Relaxed surfaces of GeB4Se4 (I-4)

Miller indices refer to the conventional cell with roughly a = 7.6 Å, c = 4.8 Å. A slab's termination, or an adsorbate's site, needn't be the most stable one. Unless it was free, the lattice is the bulk crystal's, which may come from another functional.

A (110) slab (12 B, 3 Ge and 12 Se atoms), relaxed in r2SCAN+rVV10:
27
Lattice="4.8403 0 0 2.4202 5.3764 0 0 0 29.01" pbc="T T F"
Se 2.28 4.428 6.908
B 0.953 0.351 7.877
Se 4.909 2.168 7.979
B 6.137 3.742 8.618
Ge 4.901 5.341 9.132
B 3.672 1.596 9.615
Se 2.479 3.165 10.218
B 3.601 4.854 10.739
Se 4.829 1.072 11.293
Se 4.822 4.295 12.328
B 3.619 0.498 12.899
Se 2.49 2.18 13.426
B 3.692 3.774 14.012
Ge 0.025 0 14.505
B 1.272 1.602 14.997
Se 4.91 3.196 15.584
B 6.04 4.878 16.111
Se 2.402 1.082 16.682
Se 2.409 4.304 17.717
B 1.181 0.522 18.271
Se 4.899 2.211 18.792
B 6.092 3.78 19.395
Ge 2.481 0.036 19.878
B 3.717 1.634 20.392
Se 2.489 3.208 21.031
B 3.373 5.025 21.133
Se 4.7 0.949 22.102

A (101) slab (12 B, 3 Ge and 12 Se atoms), relaxed in r2SCAN+rVV10 with the first 9 atoms held:
27
Lattice="5.896 0 0 0.9934 5.8117 0 0 0 25.4997" pbc="T T F"
B 3.953 4.359 11.033
Se 2.005 3.652 11.219
Se 5.867 0.994 12.113
B 0.979 4.775 12.626
Ge 4.903 4.136 12.88
B 4.843 2.145 13.511
Se 2.908 1.435 13.723
B 3.94 5.263 14.352
Se 1.941 4.65 14.467
Se 3.86 5.648 6.776
B 4.518 0.059 7.468
Se 1.858 2.724 7.952
B 1.946 0.792 8.549
Ge 1.043 5.782 8.856
B 0.97 3.773 9.431
Se 4.891 3.131 9.601
B 4.9 1.161 10.275
Se 2.923 0.52 10.372
B 1.964 2.668 15.096
Se 5.91 1.972 15.344
Se 4.835 5.123 16.205
B 4.878 3.104 16.78
Ge 2.906 2.437 16.976
B 2.603 0.406 17.347
B 1.764 3.722 18.061
Se 2.214 5.585 18.533
Se 5.823 3.214 18.597

A (001) slab (20 B, 5 Ge and 20 Se atoms), relaxed in r2SCAN+rVV10 with the first 14 atoms held:
45
Lattice="7.6033 0 0 0 7.6033 0 0 0 26.0008" pbc="T T F"
Ge 0 0 11.835
Se 4.58 1.499 11.79
Se 3.023 6.104 11.79
Se 1.499 3.023 11.879
Se 6.104 4.58 11.879
B 5.284 3.019 13.009
B 2.319 4.584 13.009
B 0.783 1.483 13.08
B 6.821 6.121 13.08
Se 6.825 2.303 14.21
Se 0.778 5.301 14.21
Se 2.303 0.778 14.299
Ge 3.802 3.802 14.255
Se 5.301 6.825 14.299
Se 2.543 6.084 6.762
Se 1.641 2.914 6.939
Se 6.029 4.592 6.996
Ge 0.582 7.213 7.379
B 0.927 1.521 8.141
B 2.233 4.522 8.091
B 6.832 5.939 8.276
B 5.473 3.331 8.404
Se 6.825 2.164 9.232
Ge 3.758 3.825 9.376
Se 5.303 6.824 9.4
Se 2.377 0.77 9.484
Se 0.748 5.199 9.475
B 6.111 0.758 10.584
B 4.575 5.303 10.642
B 1.488 6.805 10.609
B 3.03 2.339 10.669
B 6.111 0.686 15.372
B 1.514 6.908 15.395
B 3.024 2.318 15.519
B 4.518 5.293 15.538
Ge 0.011 0.002 16.646
Se 4.705 1.51 16.623
Se 2.942 6.175 16.655
B 6.212 2.804 17.057
B 0.078 1.964 17.183
Se 1.8 2.92 17.17
Se 5.77 4.694 17.195
B 1.428 4.914 17.448
B 7.556 5.713 17.528
Se 0.821 5.353 19.304

A (341) slab (32 B, 8 Ge and 32 Se atoms), relaxed in r2SCAN+rVV10 with the first 36 atoms held:
72
Lattice="5.896 0 0 1.058 16.3569 0 0 0 27.0105" pbc="T T F"
B 5.94 5.383 10.949
B 0.934 2.06 10.964
B 4.952 8.635 11.032
B 4.004 11.834 10.974
Ge 2.98 8.02 11.342
Se 1.029 14.533 11.302
Se 4.895 1.431 11.356
Se 3.992 4.775 11.354
Se 2.005 11.341 11.357
B 2.92 6.229 12.415
B 2.031 9.551 12.4
B 5.991 16.003 12.424
B 1.043 12.803 12.483
Se 1.958 2.344 12.753
Se 0.986 5.599 12.807
Se 5.979 8.943 12.805
Ge 4.967 12.188 12.793
Se 3.992 15.51 12.808
B 1.972 0.615 13.934
B 1.024 3.814 13.875
B 4.907 10.397 13.866
B 4.018 13.72 13.85
Ge 0 0 14.244
Se 3.945 6.513 14.204
Se 4.921 3.321 14.258
Se 2.973 9.768 14.258
Se 2.069 13.112 14.256
B 4.947 1.531 15.301
B 3.011 7.983 15.326
B 0.998 14.566 15.317
B 3.959 4.783 15.384
Se 2.998 0.924 15.707
Ge 1.987 4.169 15.695
Se 1.012 7.49 15.709
Se 5.932 10.681 15.655
Se 4.959 13.936 15.708
Se 0.819 2.166 6.608
B 0.55 1.161 8.286
B 5.96 2.838 8.329
Se 2.734 6.186 8.326
Se 3.877 3.068 8.365
Ge 5.958 16.276 8.724
B 3.661 1.363 9.398
B 2.954 4.512 9.545
Se 4.057 13.404 9.558
B 1.996 7.287 9.747
Se 1.867 0.641 9.833
Se 4.782 10.292 9.826
B 5.552 14.531 9.821
Ge 0.987 3.844 9.886
Se 5.876 7.185 9.856
B 1.794 2.31 16.438
B 1.052 5.718 16.773
B 5.951 8.938 16.838
B 4.991 12.133 16.766
Se 3.002 11.681 17.147
Se 2.069 14.837 17.07
Se 5.923 1.747 17.249
Se 4.99 5.094 17.216
Ge 3.978 8.394 17.179
B 3.69 6.519 17.854
B 6.81 16.182 17.921
B 3.022 9.923 18.239
B 2.121 13.126 18.315
Se 2.058 5.753 18.609
Ge 6.034 12.59 18.61
Se 1.07 9.279 18.685
B 5.683 10.729 19.282
B 4.878 14.125 19.271
Se 5.459 16.04 19.268
Se 3.066 13.902 19.968
Se 4.016 10.072 20.059
